Relaxed structures from a DFT study of interstitial F in amorphous InGaZnO4

They can include metastable forms and reference structures, such as a clean host or a free molecule. Learned potentials proposed many of the starting structures, and made any amorphous part.

A periodic cell (FGa24In24O96Zn24, charge -1), relaxed in r2SCAN:
169
Lattice="12.9318 0 0 0 12.9318 0 0 0 12.9318" pbc="T T T"
O 10.519 7.841 0.021
O 11.13 1.653 0.104
In 7.803 3.524 0.111
O 4.602 8.64 0.151
In 6.396 7.182 0.322
Zn 2.739 9.071 0.255
Zn 11.151 6.097 0.408
O 7.971 1.409 0.457
O 0.169 6.291 0.482
O 1.604 11.912 0.501
O 7.799 5.583 0.648
O 2.581 1.582 0.661
Ga 3.333 5.488 0.707
O 5.093 0.981 0.813
Ga 1.467 3.025 0.91
O 1.019 9.135 0.944
Ga 0.2 10.825 1.028
In 5.592 10.214 1.14
O 4.966 5.898 1.328
In 11.063 3.285 1.516
Ga 8.692 11.551 1.556
O 2.271 4.412 1.833
Ga 0.616 7.544 1.761
Zn 10.447 8.607 1.776
O 6.838 8.652 1.845
Zn 2.629 12.809 1.813
O 6.861 11.82 1.871
O 0.058 2.612 1.989
O 8.972 3.368 1.966
O 10.869 5.343 2.24
O 4.078 11.348 2.279
O 9.551 10.174 2.41
In 8.748 5.477 2.498
O 9.658 12.848 2.476
In 8.449 1.506 2.738
O 1.954 6.782 2.75
O 12.595 11.071 2.761
In 5.301 0.14 2.876
O 12.164 8.123 2.863
Zn 5.364 5.475 3.084
O 9.374 7.439 3.106
O 6.482 1.811 3.188
O 3.094 0.745 3.421
Ga 1.534 5.069 3.462
In 7.978 8.97 3.539
O 2.404 9.2 3.509
Zn 10.862 11.628 3.476
Ga 0.021 2.353 3.841
O 11.152 2.74 3.832
O 7.146 5.048 3.781
Zn 0.446 9.651 3.808
Ga 3.699 10.465 3.918
Zn 3.275 2.571 3.984
In 11.167 6.57 4.004
O 4.589 3.898 4.13
O 5.42 9.786 4.147
O 1.531 3.337 4.228
O 4.661 6.869 4.285
Ga 2.858 7.581 4.342
O 12.836 5.392 4.427
O 0.288 0.739 4.654
In 6.491 3.136 4.772
O 9.5 5.174 4.949
O 5.456 12.534 4.938
O 8.568 2.239 4.976
O 8.243 10.347 5.013
Ga 2.009 0.203 5.059
Ga 10.056 3.356 5.138
O 2.373 5.844 5.078
O 2.715 11.453 5.119
O 7.207 7.602 5.24
Ga 5.375 8.331 5.316
O 10.73 11.93 5.366
Ga 7.666 5.789 5.532
Zn 6.518 11.042 5.524
Zn 4.286 5.323 5.582
O 0.366 9.467 5.701
O 3.091 1.503 5.889
O 3.555 8.51 5.904
O 11.249 7.173 6.015
Ga 0.832 5.376 6.064
O 6.243 4.754 6.229
Zn 12.151 12.836 6.251
Ga 9.419 11.081 6.404
Zn 8.12 1.207 6.609
Zn 1.709 10.588 6.575
In 4.837 0.55 6.652
O 6.308 2.085 6.657
Ga 12.63 8.162 6.751
O 7.82 12.196 6.803
O 10.545 3.539 6.884
O 0.627 3.757 6.885
O 5.97 9.404 6.867
O 1.065 12.538 6.93
O 3.546 4.479 7.188
In 10.379 5.658 7.164
In 7.832 8.386 7.216
O 9.599 9.363 7.178
O 8.39 6.186 7.292
O 0.796 6.707 7.298
In 2.375 2.74 7.383
F 4.976 6.815 7.651
In 5.42 3.694 7.932
In 4.146 8.869 7.963
O 11.823 1.012 8.084
O 10.264 11.63 8.1
O 2.52 10.131 8.211
In 12.127 3.186 8.321
O 4.187 1.946 8.353
O 5.17 12.396 8.388
Zn 3.243 5.884 8.537
O 12.389 8.691 8.481
O 8.59 1.172 8.627
Zn 10.748 9.788 8.739
O 11.536 5.255 8.805
In 7.202 12.335 8.84
Ga 10.283 0.325 8.916
In 0.786 0.073 8.961
O 1.295 2.269 9.114
Zn 12.911 6.567 9.162
O 7.49 7.842 9.18
Zn 7.771 5.926 9.268
O 2.917 7.569 9.281
O 6.719 4.195 9.506
O 4.003 4.459 9.748
In 1.227 9.394 9.67
Ga 4.47 0.712 9.755
O 0.107 11.198 9.759
O 5.091 9.321 9.93
Zn 7.576 2.34 9.991
O 7.711 10.749 9.973
O 11.303 2.933 10.229
O 3.045 12.413 10.207
O 1.189 5.36 10.321
Ga 6.892 9.135 10.335
O 6.342 0.787 10.45
O 9.279 5.877 10.511
O 10.216 9.324 10.578
In 2.267 3.556 10.655
O 10.265 12.77 10.717
Ga 10.152 4.297 10.896
O 0.172 7.86 10.889
Zn 4.084 10.833 10.85
Ga 5.38 4.617 10.961
O 0.204 0.633 11.091
O 3.616 1.794 11.134
In 4.012 7.8 11.064
Zn 9.277 10.902 11.141
Zn 12.002 11.914 11.232
O 8.786 3.051 11.262
O 2.643 9.56 11.282
O 5.545 6.377 11.388
Zn 9.223 7.659 11.361
Ga 12.202 2.19 11.658
Ga 1.004 6.462 11.779
Zn 11.727 8.928 11.791
In 2.118 0.329 11.898
O 7.52 8.466 11.929
O 0.765 3.165 12.145
O 5.911 3.316 12.158
O 5.375 11.304 12.242
Zn 9.559 0.81 12.354
O 3.43 4.035 12.477
O 2.669 6.827 12.521
In 6.585 0.012 12.579
O 10.896 4.401 12.575
O 11.845 10.685 12.679
O 8.615 11.851 12.674
Ga 4.336 2.369 12.801

A periodic cell (FGa24In24O96Zn24, charge -1), relaxed in HSE06:
169
Lattice="12.9318 0 0 0 12.9318 0 0 0 12.9318" pbc="T T T"
O 10.524 7.834 0.015
O 11.117 1.67 0.09
In 7.772 3.513 0.123
O 4.619 8.636 0.148
Zn 2.747 9.046 0.236
In 6.386 7.176 0.322
Zn 11.177 6.097 0.426
O 7.948 1.406 0.464
O 0.179 6.336 0.472
O 1.609 11.931 0.489
O 2.562 1.586 0.64
Ga 3.33 5.484 0.707
O 7.773 5.564 0.664
O 5.07 0.977 0.817
Ga 1.467 3.04 0.897
O 1.052 9.151 0.982
Ga 0.224 10.834 1.025
In 5.595 10.198 1.169
O 4.955 5.904 1.331
In 11.055 3.286 1.513
Ga 8.676 11.551 1.564
O 2.245 4.433 1.833
Ga 0.625 7.559 1.773
Zn 10.444 8.603 1.772
Zn 2.673 12.825 1.782
O 6.833 8.64 1.86
O 6.854 11.812 1.891
O 0.05 2.623 1.968
O 8.97 3.359 1.958
O 10.86 5.338 2.249
O 4.085 11.342 2.297
O 9.537 10.169 2.397
In 8.75 5.473 2.488
O 9.64 12.851 2.472
In 8.447 1.508 2.731
O 12.59 11.066 2.749
O 1.937 6.788 2.777
In 5.307 0.126 2.895
O 12.158 8.118 2.858
Zn 5.374 5.475 3.082
O 9.372 7.429 3.1
O 6.494 1.781 3.207
O 3.109 0.752 3.418
Ga 1.52 5.072 3.47
In 7.988 8.954 3.538
Zn 10.853 11.622 3.455
O 2.401 9.191 3.556
Ga 0.016 2.344 3.813
O 11.154 2.74 3.823
O 7.16 5.043 3.772
Zn 0.446 9.659 3.814
Ga 3.685 10.466 3.934
Zn 3.263 2.581 3.995
In 11.168 6.574 3.998
O 4.608 3.883 4.122
O 1.514 3.333 4.213
O 5.394 9.775 4.168
O 4.665 6.855 4.292
O 12.832 5.402 4.442
Ga 2.865 7.566 4.359
O 0.296 0.736 4.628
In 6.505 3.135 4.757
O 9.504 5.177 4.942
O 5.443 12.523 4.949
Ga 2.015 0.215 5.035
O 8.574 2.244 4.974
O 8.232 10.339 4.994
Ga 10.058 3.361 5.126
O 2.376 5.824 5.081
O 2.701 11.464 5.126
O 7.208 7.594 5.244
Ga 5.373 8.317 5.324
O 10.706 11.925 5.346
Ga 7.676 5.784 5.524
Zn 6.509 11.023 5.523
Zn 4.295 5.301 5.57
O 0.332 9.51 5.708
O 3.076 1.498 5.907
O 3.566 8.461 5.93
O 11.238 7.201 5.995
Ga 0.834 5.386 6.071
O 6.275 4.73 6.218
Zn 12.141 12.817 6.208
Ga 9.407 11.073 6.392
In 4.828 0.553 6.647
Zn 8.104 1.189 6.595
O 6.3 2.074 6.628
Zn 1.683 10.62 6.592
Ga 12.616 8.189 6.745
O 7.822 12.182 6.807
O 10.565 3.564 6.859
O 0.661 3.782 6.92
O 5.967 9.383 6.875
O 1.022 12.553 6.938
In 10.39 5.677 7.13
O 3.592 4.456 7.188
In 7.818 8.368 7.218
O 9.56 9.37 7.18
O 8.406 6.183 7.282
O 0.785 6.744 7.267
In 2.393 2.746 7.404
F 5.022 6.8 7.665
In 5.449 3.665 7.905
In 4.144 8.858 7.97
O 11.777 1.053 8.093
O 10.287 11.632 8.076
O 2.517 10.106 8.2
In 12.113 3.226 8.313
O 4.204 1.945 8.355
O 5.181 12.416 8.37
Zn 3.324 5.871 8.541
O 12.396 8.731 8.472
O 8.565 1.149 8.631
O 11.562 5.289 8.744
Zn 10.725 9.778 8.731
In 7.187 12.321 8.835
In 0.68 0.137 8.934
Ga 10.258 0.312 8.909
O 1.295 2.269 9.109
Zn 0.015 6.577 9.142
O 7.508 7.835 9.178
Zn 7.794 5.916 9.254
O 2.957 7.548 9.275
O 6.708 4.179 9.491
In 1.23 9.436 9.672
Ga 4.481 0.714 9.766
O 3.988 4.446 9.768
O 0.153 11.248 9.775
O 5.106 9.301 9.933
Zn 7.569 2.321 10.007
O 7.698 10.746 9.968
O 11.306 2.982 10.23
O 1.182 5.372 10.337
Ga 6.903 9.119 10.333
O 3.148 12.389 10.293
O 6.335 0.771 10.469
O 9.29 5.863 10.506
O 10.206 9.333 10.579
In 2.253 3.571 10.667
O 10.263 12.763 10.71
Ga 10.127 4.288 10.934
Ga 5.386 4.607 10.943
O 0.192 7.892 10.874
Zn 4.131 10.802 10.903
O 0.2 0.663 11.089
O 3.591 1.816 11.119
In 4.025 7.788 11.058
Zn 9.259 10.912 11.138
Zn 12.011 11.931 11.24
O 8.761 3.054 11.283
O 2.659 9.535 11.271
O 5.537 6.359 11.393
Zn 9.228 7.65 11.363
Ga 12.194 2.216 11.654
Ga 1.014 6.496 11.77
Zn 11.719 8.931 11.783
In 2.11 0.331 11.873
O 7.517 8.437 11.924
O 0.752 3.184 12.142
O 5.889 3.322 12.164
O 5.427 11.272 12.286
Zn 9.557 0.791 12.378
O 3.396 4.019 12.505
O 2.679 6.828 12.519
In 6.569 0.01 12.603
O 10.889 4.404 12.596
O 11.88 10.684 12.671
O 8.616 11.861 12.687
Ga 4.315 2.36 12.789
